Relaxed structures from a DFT study of these cases:
- RuO4 adsorbed on a full inhibitor layer of HCOOH (bound by HCOOH → CHO2* + ½ H2; 5.6 per nm²) on bare TiN(100)
- the reaction [CO2]H* + RuO4 → [CO2]ORuO2(OH)* at a full inhibitor layer of HCOOH (bound by HCOOH → CHO2* + ½ H2; 5.6 per nm²) on bare TiN(100)
- the reaction RuO4 → RuO3* + O* at a full inhibitor layer of HCOOH (bound by HCOOH → CHO2* + ½ H2; 5.6 per nm²) on bare TiN(100)
- RuO4 adsorbed on a full inhibitor layer of HCOOH (bound by HCOOH → CHO2* + ½ H2; 5.6 per nm²), less one molecule per cell, on bare TiN(100)
- the reaction RuO4 → RuO3* + O* at a full inhibitor layer of HCOOH (bound by HCOOH → CHO2* + ½ H2; 5.6 per nm²), less one molecule per cell, on bare TiN(100)

They can include metastable forms and reference structures, such as a clean host or a free molecule. Learned potentials proposed many of the starting structures, and made any amorphous part.

A slab (C10H10N80O24RuTi80), relaxed in r2SCAN+rVV10 with the first 80 atoms held:
205
Lattice="13.3585 0 0 0 13.3585 0 0 0 25" pbc="T T F"
N 0 0 6
N 6.679 0 6
Ti 4.676 0.668 6
Ti 11.355 0.668 6
N 2.672 1.336 6
N 9.351 1.336 6
Ti 0.668 2.004 6
Ti 7.347 2.004 6
N 5.343 2.672 6
N 12.023 2.672 6
Ti 3.34 3.34 6
Ti 10.019 3.34 6
N 1.336 4.008 6
N 8.015 4.008 6
Ti 6.011 4.676 6
Ti 12.691 4.676 6
N 4.008 5.343 6
N 10.687 5.343 6
Ti 2.004 6.011 6
Ti 8.683 6.011 6
N 0 6.679 6
N 6.679 6.679 6
Ti 4.676 7.347 6
Ti 11.355 7.347 6
N 2.672 8.015 6
N 9.351 8.015 6
Ti 0.668 8.683 6
Ti 7.347 8.683 6
N 5.343 9.351 6
N 12.023 9.351 6
Ti 3.34 10.019 6
Ti 10.019 10.019 6
N 1.336 10.687 6
N 8.015 10.687 6
Ti 6.011 11.355 6
Ti 12.691 11.355 6
N 4.008 12.023 6
N 10.687 12.023 6
Ti 2.004 12.691 6
Ti 8.683 12.691 6
Ti 0 0 8.112
Ti 6.679 0 8.112
N 4.676 0.668 8.112
N 11.355 0.668 8.112
Ti 2.672 1.336 8.112
Ti 9.351 1.336 8.112
N 0.668 2.004 8.112
N 7.347 2.004 8.112
Ti 5.343 2.672 8.112
Ti 12.023 2.672 8.112
N 3.34 3.34 8.112
N 10.019 3.34 8.112
Ti 1.336 4.008 8.112
Ti 8.015 4.008 8.112
N 6.011 4.676 8.112
N 12.691 4.676 8.112
Ti 4.008 5.343 8.112
Ti 10.687 5.343 8.112
N 2.004 6.011 8.112
N 8.683 6.011 8.112
Ti 0 6.679 8.112
Ti 6.679 6.679 8.112
N 4.676 7.347 8.112
N 11.355 7.347 8.112
Ti 2.672 8.015 8.112
Ti 9.351 8.015 8.112
N 0.668 8.683 8.112
N 7.347 8.683 8.112
Ti 5.343 9.351 8.112
Ti 12.023 9.351 8.112
N 3.34 10.019 8.112
N 10.019 10.019 8.112
Ti 1.336 10.687 8.112
Ti 8.015 10.687 8.112
N 6.011 11.355 8.112
N 12.691 11.355 8.112
Ti 4.008 12.023 8.112
Ti 10.687 12.023 8.112
N 2.004 12.691 8.112
N 8.683 12.691 8.112
Ti 4.67 0.667 10.216
Ti 11.353 0.665 10.214
Ti 0.669 2.008 10.214
Ti 7.354 2.006 10.217
Ti 3.351 3.347 10.219
Ti 10.027 3.336 10.222
Ti 6.024 4.672 10.22
Ti 12.695 4.679 10.235
Ti 2.009 6.011 10.225
Ti 8.689 6.015 10.23
Ti 11.361 7.343 10.235
Ti 4.675 7.353 10.225
Ti 0.661 8.688 10.234
Ti 7.349 8.678 10.226
Ti 3.333 10.016 10.228
Ti 10.013 10.02 10.225
Ti 6 11.358 10.219
Ti 12.685 11.35 10.233
Ti 1.996 12.693 10.217
Ti 8.671 12.684 10.221
N 6.674 0.003 10.253
N 2.672 1.341 10.25
N 9.351 1.331 10.251
N 5.35 2.669 10.253
N 12.027 2.673 10.255
N 1.341 4.009 10.256
N 8.025 4.008 10.255
N 4.017 5.347 10.254
N 10.691 5.341 10.262
N 0.004 6.68 10.264
N 6.681 6.678 10.259
N 2.668 8.016 10.26
N 9.355 8.015 10.26
N 5.342 9.352 10.258
N 12.018 9.351 10.264
N 1.331 10.689 10.263
N 8.006 10.684 10.256
N 3.999 12.022 10.255
N 10.682 12.021 10.255
N 13.355 13.357 10.252
N 11.349 0.66 12.244
N 0.676 2.011 12.241
N 4.645 0.662 12.279
N 7.379 2.01 12.283
N 10.041 3.307 12.289
N 3.383 3.354 12.275
N 6.039 4.648 12.287
N 2.027 5.987 12.287
N 8.678 6.031 12.3
N 11.37 7.32 12.302
N 4.667 7.37 12.296
N 0.653 8.711 12.301
N 7.356 8.661 12.299
N 3.345 9.999 12.296
N 9.995 10.043 12.289
N 5.983 11.382 12.283
N 1.983 12.724 12.278
N 8.641 12.678 12.282
Ti 6.661 0.003 12.37
Ti 13.349 -0.001 12.363
Ti 9.354 1.322 12.359
Ti 2.67 1.35 12.363
Ti 5.365 2.669 12.371
Ti 12.035 2.666 12.369
Ti 1.351 4.01 12.374
Ti 8.037 4.004 12.37
N 12.702 4.669 12.365
Ti 4.031 5.34 12.367
Ti 10.699 5.333 12.382
Ti 0.007 6.672 12.384
Ti 6.683 6.678 12.375
Ti 2.671 8.016 12.376
Ti 9.352 8.014 12.376
Ti 5.338 9.352 12.374
Ti 12.015 9.36 12.383
Ti 1.324 10.695 12.389
Ti 7.992 10.688 12.37
N 12.68 11.361 12.362
Ti 3.987 12.029 12.374
Ti 10.67 12.022 12.367
O 6.482 0.313 14.372
O 13.214 0.323 14.362
O 9.459 0.981 14.376
O 2.583 1.702 14.358
O 5.529 2.349 14.368
O 12.205 2.332 14.38
O 1.597 3.721 14.372
O 8.357 4.14 14.382
O 10.364 5.161 14.391
O 4.357 5.467 14.377
O 6.361 6.494 14.386
O 0.346 6.836 14.39
O 2.359 7.845 14.384
O 9.664 8.187 14.387
O 11.676 9.198 14.39
O 5.648 9.545 14.381
O 7.65 10.575 14.383
O 1.657 10.882 14.384
O 3.656 11.908 14.361
O 10.431 12.31 14.38
C 5.992 1.326 14.942
C 12.734 1.333 14.939
C 2.167 2.745 14.933
C 5.366 5.961 14.947
C 6.631 10.092 14.947
C 2.656 11.406 14.945
C 9.879 13.293 14.938
C 9.358 4.653 14.95
C 1.353 7.34 14.951
C 10.67 8.696 14.952
H 5.958 1.318 16.038
H 12.788 1.342 16.036
H 2.314 2.803 16.017
H 9.351 4.658 16.048
H 5.38 5.92 16.043
H 1.357 7.339 16.049
H 10.666 8.701 16.05
H 6.596 10.156 16.042
H 2.666 11.431 16.04
H 9.759 13.236 16.028
O 1.825 0.433 17.118
O 4.382 12.694 17.28
O 4.035 2.094 17.404
Ru 3.365 0.584 17.845
O 3.215 0.491 19.533

A slab (C10H10N80O24RuTi80), relaxed in r2SCAN+rVV10 with the first 80 atoms held:
205
Lattice="13.3585 0 0 0 13.3585 0 0 0 25" pbc="T T F"
N 0 0 6
N 6.679 0 6
Ti 4.676 0.668 6
Ti 11.355 0.668 6
N 2.672 1.336 6
N 9.351 1.336 6
Ti 0.668 2.004 6
Ti 7.347 2.004 6
N 5.343 2.672 6
N 12.023 2.672 6
Ti 3.34 3.34 6
Ti 10.019 3.34 6
N 1.336 4.008 6
N 8.015 4.008 6
Ti 6.011 4.676 6
Ti 12.691 4.676 6
N 4.008 5.343 6
N 10.687 5.343 6
Ti 2.004 6.011 6
Ti 8.683 6.011 6
N 0 6.679 6
N 6.679 6.679 6
Ti 4.676 7.347 6
Ti 11.355 7.347 6
N 2.672 8.015 6
N 9.351 8.015 6
Ti 0.668 8.683 6
Ti 7.347 8.683 6
N 5.343 9.351 6
N 12.023 9.351 6
Ti 3.34 10.019 6
Ti 10.019 10.019 6
N 1.336 10.687 6
N 8.015 10.687 6
Ti 6.011 11.355 6
Ti 12.691 11.355 6
N 4.008 12.023 6
N 10.687 12.023 6
Ti 2.004 12.691 6
Ti 8.683 12.691 6
Ti 0 0 8.112
Ti 6.679 0 8.112
N 4.676 0.668 8.112
N 11.355 0.668 8.112
Ti 2.672 1.336 8.112
Ti 9.351 1.336 8.112
N 0.668 2.004 8.112
N 7.347 2.004 8.112
Ti 5.343 2.672 8.112
Ti 12.023 2.672 8.112
N 3.34 3.34 8.112
N 10.019 3.34 8.112
Ti 1.336 4.008 8.112
Ti 8.015 4.008 8.112
N 6.011 4.676 8.112
N 12.691 4.676 8.112
Ti 4.008 5.343 8.112
Ti 10.687 5.343 8.112
N 2.004 6.011 8.112
N 8.683 6.011 8.112
Ti 0 6.679 8.112
Ti 6.679 6.679 8.112
N 4.676 7.347 8.112
N 11.355 7.347 8.112
Ti 2.672 8.015 8.112
Ti 9.351 8.015 8.112
N 0.668 8.683 8.112
N 7.347 8.683 8.112
Ti 5.343 9.351 8.112
Ti 12.023 9.351 8.112
N 3.34 10.019 8.112
N 10.019 10.019 8.112
Ti 1.336 10.687 8.112
Ti 8.015 10.687 8.112
N 6.011 11.355 8.112
N 12.691 11.355 8.112
Ti 4.008 12.023 8.112
Ti 10.687 12.023 8.112
N 2.004 12.691 8.112
N 8.683 12.691 8.112
Ti 4.668 0.666 10.219
Ti 11.353 0.664 10.213
N 9.351 1.331 10.249
Ti 0.671 2.005 10.213
Ti 7.353 2.005 10.217
N 12.026 2.673 10.249
Ti 3.351 3.345 10.219
Ti 10.024 3.337 10.216
Ti 6.024 4.673 10.22
Ti 12.695 4.681 10.227
Ti 2.01 6.013 10.221
Ti 8.689 6.015 10.228
Ti 11.36 7.345 10.231
Ti 4.674 7.353 10.225
Ti 0.662 8.687 10.234
Ti 7.349 8.678 10.225
Ti 3.332 10.016 10.23
Ti 10.014 10.019 10.226
Ti 5.999 11.358 10.222
Ti 12.686 11.351 10.235
Ti 1.997 12.694 10.222
Ti 8.672 12.684 10.221
N 6.673 0.002 10.253
N 2.672 1.34 10.252
N 5.349 2.669 10.252
N 1.341 4.01 10.252
N 8.024 4.008 10.257
N 4.017 5.346 10.255
N 10.691 5.342 10.26
N 0.005 6.68 10.262
N 6.68 6.678 10.258
N 2.668 8.016 10.262
N 9.354 8.015 10.261
N 5.342 9.352 10.258
N 12.018 9.351 10.266
N 1.331 10.689 10.263
N 8.007 10.684 10.256
N 3.998 12.022 10.256
N 10.682 12.02 10.257
N 13.355 13.357 10.255
N 11.348 0.661 12.242
N 0.675 2.011 12.239
N 4.645 0.663 12.287
N 7.378 2.01 12.284
N 10.039 3.307 12.278
N 3.382 3.352 12.28
N 6.04 4.649 12.287
N 2.028 5.987 12.281
N 8.678 6.031 12.299
N 11.37 7.319 12.294
N 4.666 7.369 12.296
N 0.653 8.71 12.301
N 7.357 8.661 12.297
N 3.344 9.999 12.302
N 9.996 10.042 12.291
N 5.984 11.381 12.29
N 1.982 12.724 12.289
N 8.641 12.679 12.283
Ti 6.66 0.004 12.363
Ti 13.347 0.006 12.37
Ti 9.352 1.322 12.357
Ti 2.67 1.353 12.367
Ti 5.363 2.668 12.363
Ti 12.032 2.672 12.357
Ti 1.351 4.01 12.365
Ti 8.038 4.003 12.377
N 12.701 4.67 12.353
Ti 4.03 5.34 12.367
Ti 10.699 5.333 12.383
Ti 0.005 6.67 12.385
Ti 6.683 6.676 12.373
Ti 2.668 8.015 12.385
Ti 9.352 8.014 12.384
Ti 5.339 9.354 12.372
Ti 12.016 9.358 12.392
Ti 1.325 10.697 12.383
Ti 7.992 10.689 12.367
N 12.679 11.362 12.368
Ti 3.986 12.028 12.37
Ti 10.67 12.023 12.371
O 12.182 2.358 14.35
O 6.492 0.319 14.381
O 13.193 0.352 14.384
O 9.46 0.99 14.373
O 2.56 1.705 14.384
O 5.538 2.359 14.379
O 1.581 3.728 14.356
O 8.374 4.13 14.384
O 10.384 5.136 14.37
O 4.358 5.469 14.379
O 6.358 6.503 14.385
O 0.345 6.807 14.372
O 2.348 7.828 14.39
O 9.678 8.16 14.383
O 11.687 9.17 14.388
O 5.662 9.523 14.386
O 7.666 10.552 14.384
O 1.656 10.879 14.391
O 3.665 11.897 14.386
O 10.436 12.32 14.384
C 6.018 1.341 14.943
C 12.687 1.366 14.935
C 2.126 2.754 14.936
C 9.392 4.621 14.948
C 5.36 5.979 14.946
C 6.662 10.041 14.948
C 9.89 13.308 14.939
C 1.348 7.299 14.951
C 10.694 8.642 14.956
C 2.657 11.393 14.952
H 6.023 1.345 16.041
H 12.68 1.396 16.033
H 2.217 2.828 16.027
H 9.422 4.593 16.043
H 5.363 5.964 16.044
H 1.351 7.258 16.047
H 10.716 8.593 16.05
H 6.66 10.048 16.046
H 2.653 11.405 16.05
H 9.788 13.266 16.032
O 11.741 6.4 16.93
O 0.724 4.882 17.029
O 11.593 3.615 17.061
Ru 12.467 4.993 17.56
O 12.448 5.074 19.256

A slab (C10H10N80O24RuTi80), relaxed in r2SCAN+rVV10 with the first 80 atoms held:
205
Lattice="13.3585 0 0 0 13.3585 0 0 0 25" pbc="T T F"
N 0 0 6
N 6.679 0 6
Ti 4.676 0.668 6
Ti 11.355 0.668 6
N 2.672 1.336 6
N 9.351 1.336 6
Ti 0.668 2.004 6
Ti 7.347 2.004 6
N 5.343 2.672 6
N 12.023 2.672 6
Ti 3.34 3.34 6
Ti 10.019 3.34 6
N 1.336 4.008 6
N 8.015 4.008 6
Ti 6.011 4.676 6
Ti 12.691 4.676 6
N 4.008 5.343 6
N 10.687 5.343 6
Ti 2.004 6.011 6
Ti 8.683 6.011 6
N 0 6.679 6
N 6.679 6.679 6
Ti 4.676 7.347 6
Ti 11.355 7.347 6
N 2.672 8.015 6
N 9.351 8.015 6
Ti 0.668 8.683 6
Ti 7.347 8.683 6
N 5.343 9.351 6
N 12.023 9.351 6
Ti 3.34 10.019 6
Ti 10.019 10.019 6
N 1.336 10.687 6
N 8.015 10.687 6
Ti 6.011 11.355 6
Ti 12.691 11.355 6
N 4.008 12.023 6
N 10.687 12.023 6
Ti 2.004 12.691 6
Ti 8.683 12.691 6
Ti 0 0 8.112
Ti 6.679 0 8.112
N 4.676 0.668 8.112
N 11.355 0.668 8.112
Ti 2.672 1.336 8.112
Ti 9.351 1.336 8.112
N 0.668 2.004 8.112
N 7.347 2.004 8.112
Ti 5.343 2.672 8.112
Ti 12.023 2.672 8.112
N 3.34 3.34 8.112
N 10.019 3.34 8.112
Ti 1.336 4.008 8.112
Ti 8.015 4.008 8.112
N 6.011 4.676 8.112
N 12.691 4.676 8.112
Ti 4.008 5.343 8.112
Ti 10.687 5.343 8.112
N 2.004 6.011 8.112
N 8.683 6.011 8.112
Ti 0 6.679 8.112
Ti 6.679 6.679 8.112
N 4.676 7.347 8.112
N 11.355 7.347 8.112
Ti 2.672 8.015 8.112
Ti 9.351 8.015 8.112
N 0.668 8.683 8.112
N 7.347 8.683 8.112
Ti 5.343 9.351 8.112
Ti 12.023 9.351 8.112
N 3.34 10.019 8.112
N 10.019 10.019 8.112
Ti 1.336 10.687 8.112
Ti 8.015 10.687 8.112
N 6.011 11.355 8.112
N 12.691 11.355 8.112
Ti 4.008 12.023 8.112
Ti 10.687 12.023 8.112
N 2.004 12.691 8.112
N 8.683 12.691 8.112
N 6.673 0.005 10.248
Ti 4.667 0.664 10.218
Ti 11.393 0.651 10.244
Ti 0.661 1.969 10.242
Ti 7.354 2.007 10.218
N 12.03 2.667 10.244
Ti 10.028 3.33 10.222
Ti 3.345 3.353 10.224
Ti 6.021 4.673 10.221
Ti 12.705 4.672 10.233
Ti 2 6.016 10.229
Ti 8.687 6.014 10.225
Ti 11.367 7.335 10.225
Ti 4.666 7.358 10.234
Ti 7.349 8.675 10.22
Ti 3.31 10.035 10.242
Ti 10.014 10.02 10.219
N 1.332 10.694 10.249
N 8.008 10.684 10.249
Ti 6.006 11.354 10.213
Ti 12.713 11.368 10.23
N 10.68 12.023 10.244
Ti 1.968 12.675 10.229
Ti 8.668 12.695 10.212
N 0 13.353 10.234
N 2.671 1.336 10.25
N 9.364 1.328 10.265
N 5.347 2.67 10.253
N 1.339 3.999 10.269
N 8.025 4.007 10.254
N 4.013 5.35 10.257
N 10.693 5.338 10.258
N 0.008 6.69 10.275
N 6.676 6.679 10.256
N 2.664 8.023 10.27
N 9.356 8.014 10.257
Ti 0.675 8.726 10.262
N 5.336 9.355 10.26
N 12.019 9.35 10.258
N 4 12.025 10.254
N 12.609 11.336 12.23
N 2.016 12.716 12.242
N 11.392 0.647 12.291
N 4.652 0.663 12.276
Ti 2.67 1.355 12.35
N 0.66 1.974 12.289
N 7.383 2.01 12.291
Ti 12.04 2.664 12.345
N 3.375 3.35 12.288
N 10.029 3.31 12.271
N 6.038 4.651 12.284
N 12.708 4.681 12.344
N 2.018 5.983 12.286
N 8.675 6.031 12.291
N 11.372 7.322 12.292
N 4.665 7.377 12.3
N 7.356 8.661 12.293
N 0.658 8.767 12.34
N 3.345 10.021 12.295
N 9.989 10.04 12.272
N 5.993 11.379 12.274
Ti 10.652 12.019 12.346
N 8.647 12.682 12.273
Ti 6.669 0.01 12.355
Ti 9.35 1.323 12.383
Ti 5.364 2.667 12.364
Ti 1.361 4.009 12.388
Ti 8.04 4 12.369
Ti 4.026 5.347 12.365
Ti 10.692 5.342 12.371
Ti 0.001 6.648 12.402
Ti 6.683 6.675 12.368
Ti 2.651 8.048 12.385
Ti 9.349 8.019 12.376
Ti 5.35 9.346 12.371
Ti 12.02 9.341 12.371
Ti 7.989 10.689 12.356
Ti 4.02 12.022 12.378
Ti 1.292 10.838 12.869
Ti 0.013 13.269 12.892
O 0.553 12.019 14.112
O 10.46 12.269 14.343
O 6.5 0.309 14.37
O 9.502 0.943 14.394
O 2.572 1.65 14.367
O 5.525 2.339 14.38
O 11.953 2.755 14.362
O 1.567 3.664 14.397
O 8.364 4.14 14.381
O 10.346 5.208 14.372
O 4.365 5.466 14.38
O 6.364 6.505 14.383
O 0.324 6.824 14.39
O 2.38 7.73 14.38
O 9.671 8.205 14.375
O 11.677 9.222 14.362
O 5.675 9.525 14.388
O 7.671 10.567 14.37
O 3.878 11.914 14.388
O 12.965 0.794 14.72
O 2.241 10.409 14.662
C 5.996 1.312 14.938
C 2.108 2.666 14.945
C 9.36 4.677 14.94
C 5.365 5.981 14.944
C 10.668 8.736 14.941
C 6.673 10.061 14.943
C 9.947 13.252 14.938
C 1.356 7.281 14.956
C 12.415 1.85 15.102
C 3.2 11.088 15.074
H 5.964 1.289 16.035
H 2.172 2.68 16.041
H 9.365 4.68 16.038
H 5.369 5.972 16.042
H 10.657 8.788 16.035
H 6.672 10.088 16.041
H 9.895 13.183 16.032
H 1.356 7.289 16.052
H 3.491 10.96 16.124
H 12.33 1.991 16.189
O 0.364 10.038 17.019
O 10.961 11.011 17.094
Ru 12.64 11.329 17.157
O 13.116 12.939 17.375

A slab (C10H10N80O24RuTi80), relaxed in r2SCAN+rVV10 with the first 80 atoms held:
205
Lattice="13.3585 0 0 0 13.3585 0 0 0 25" pbc="T T F"
N 0 0 6
N 6.679 0 6
Ti 4.676 0.668 6
Ti 11.355 0.668 6
N 2.672 1.336 6
N 9.351 1.336 6
Ti 0.668 2.004 6
Ti 7.347 2.004 6
N 5.343 2.672 6
N 12.023 2.672 6
Ti 3.34 3.34 6
Ti 10.019 3.34 6
N 1.336 4.008 6
N 8.015 4.008 6
Ti 6.011 4.676 6
Ti 12.691 4.676 6
N 4.008 5.343 6
N 10.687 5.343 6
Ti 2.004 6.011 6
Ti 8.683 6.011 6
N 0 6.679 6
N 6.679 6.679 6
Ti 4.676 7.347 6
Ti 11.355 7.347 6
N 2.672 8.015 6
N 9.351 8.015 6
Ti 0.668 8.683 6
Ti 7.347 8.683 6
N 5.343 9.351 6
N 12.023 9.351 6
Ti 3.34 10.019 6
Ti 10.019 10.019 6
N 1.336 10.687 6
N 8.015 10.687 6
Ti 6.011 11.355 6
Ti 12.691 11.355 6
N 4.008 12.023 6
N 10.687 12.023 6
Ti 2.004 12.691 6
Ti 8.683 12.691 6
Ti 0 0 8.112
Ti 6.679 0 8.112
N 4.676 0.668 8.112
N 11.355 0.668 8.112
Ti 2.672 1.336 8.112
Ti 9.351 1.336 8.112
N 0.668 2.004 8.112
N 7.347 2.004 8.112
Ti 5.343 2.672 8.112
Ti 12.023 2.672 8.112
N 3.34 3.34 8.112
N 10.019 3.34 8.112
Ti 1.336 4.008 8.112
Ti 8.015 4.008 8.112
N 6.011 4.676 8.112
N 12.691 4.676 8.112
Ti 4.008 5.343 8.112
Ti 10.687 5.343 8.112
N 2.004 6.011 8.112
N 8.683 6.011 8.112
Ti 0 6.679 8.112
Ti 6.679 6.679 8.112
N 4.676 7.347 8.112
N 11.355 7.347 8.112
Ti 2.672 8.015 8.112
Ti 9.351 8.015 8.112
N 0.668 8.683 8.112
N 7.347 8.683 8.112
Ti 5.343 9.351 8.112
Ti 12.023 9.351 8.112
N 3.34 10.019 8.112
N 10.019 10.019 8.112
Ti 1.336 10.687 8.112
Ti 8.015 10.687 8.112
N 6.011 11.355 8.112
N 12.691 11.355 8.112
Ti 4.008 12.023 8.112
Ti 10.687 12.023 8.112
N 2.004 12.691 8.112
N 8.683 12.691 8.112
N 6.674 0.005 10.25
Ti 4.667 0.664 10.218
Ti 11.392 0.651 10.246
N 2.671 1.336 10.25
Ti 0.661 1.969 10.241
Ti 7.354 2.007 10.217
N 12.03 2.667 10.244
Ti 10.027 3.33 10.221
Ti 3.344 3.353 10.223
Ti 6.021 4.674 10.22
Ti 12.704 4.672 10.233
Ti 2 6.016 10.23
Ti 8.687 6.015 10.226
Ti 11.366 7.335 10.225
Ti 4.666 7.358 10.234
Ti 7.35 8.675 10.221
Ti 3.31 10.035 10.242
Ti 10.014 10.02 10.22
N 1.332 10.694 10.249
N 8.008 10.684 10.25
Ti 6.007 11.354 10.213
Ti 12.712 11.368 10.23
N 10.68 12.023 10.246
Ti 1.968 12.675 10.229
Ti 8.669 12.694 10.213
N 0 13.353 10.235
N 9.364 1.328 10.264
N 5.347 2.67 10.252
N 1.339 3.999 10.269
N 8.025 4.008 10.253
N 4.012 5.35 10.257
N 10.693 5.338 10.258
N 0.007 6.69 10.275
N 6.676 6.68 10.256
N 2.664 8.023 10.27
N 9.356 8.014 10.259
Ti 0.675 8.726 10.261
N 5.336 9.355 10.261
N 12.019 9.35 10.255
N 4 12.025 10.254
N 12.607 11.335 12.227
N 2.016 12.715 12.24
N 11.393 0.647 12.291
N 4.652 0.664 12.276
Ti 2.673 1.355 12.349
N 0.66 1.975 12.287
N 7.383 2.011 12.29
Ti 12.04 2.667 12.344
N 3.375 3.35 12.289
N 10.029 3.31 12.269
N 6.037 4.652 12.282
N 12.707 4.68 12.346
N 2.018 5.982 12.285
N 8.675 6.031 12.293
N 11.371 7.321 12.291
N 4.665 7.377 12.3
N 7.356 8.661 12.295
N 0.66 8.768 12.339
N 3.343 10.021 12.298
N 9.989 10.041 12.276
N 5.993 11.38 12.276
N 8.647 12.683 12.275
Ti 6.669 0.011 12.359
Ti 9.349 1.324 12.382
Ti 5.364 2.669 12.363
Ti 1.361 4.008 12.391
Ti 8.039 4 12.368
Ti 4.025 5.346 12.365
Ti 10.69 5.343 12.373
Ti 0.001 6.644 12.398
Ti 6.684 6.676 12.369
Ti 2.651 8.049 12.384
Ti 9.35 8.021 12.379
Ti 5.35 9.346 12.371
Ti 12.023 9.342 12.364
Ti 7.988 10.688 12.357
Ti 4.02 12.021 12.38
Ti 10.65 12.018 12.353
Ti 1.295 10.837 12.87
Ti 0.012 13.272 12.889
O 0.547 12.018 14.104
O 11.694 9.222 14.35
O 6.504 0.32 14.373
O 9.505 0.953 14.385
O 2.572 1.642 14.362
O 5.529 2.351 14.377
O 11.948 2.753 14.362
O 1.565 3.655 14.4
O 8.363 4.134 14.381
O 10.344 5.203 14.374
O 4.366 5.462 14.38
O 6.366 6.499 14.384
O 0.324 6.814 14.388
O 2.378 7.726 14.382
O 9.685 8.214 14.386
O 5.67 9.52 14.388
O 7.667 10.561 14.376
O 3.873 11.918 14.383
O 10.455 12.274 14.357
O 12.971 0.798 14.725
O 2.237 10.417 14.68
C 6.009 1.33 14.939
C 2.101 2.652 14.946
C 9.36 4.666 14.941
C 5.37 5.969 14.944
C 10.69 8.743 14.939
C 6.667 10.053 14.945
C 9.951 13.269 14.944
C 1.358 7.266 14.954
C 12.404 1.849 15.104
C 3.197 11.102 15.084
H 5.996 1.322 16.036
H 2.155 2.654 16.042
H 9.367 4.659 16.039
H 5.379 5.948 16.042
H 10.7 8.794 16.034
H 6.664 10.074 16.043
H 9.922 13.229 16.038
H 1.362 7.255 16.05
H 3.49 10.993 16.133
H 12.295 1.98 16.19
O 12.783 10.204 16.954
Ru 13.123 11.857 17.079
O 1.34 12.477 17.104
O 11.819 12.928 17.363
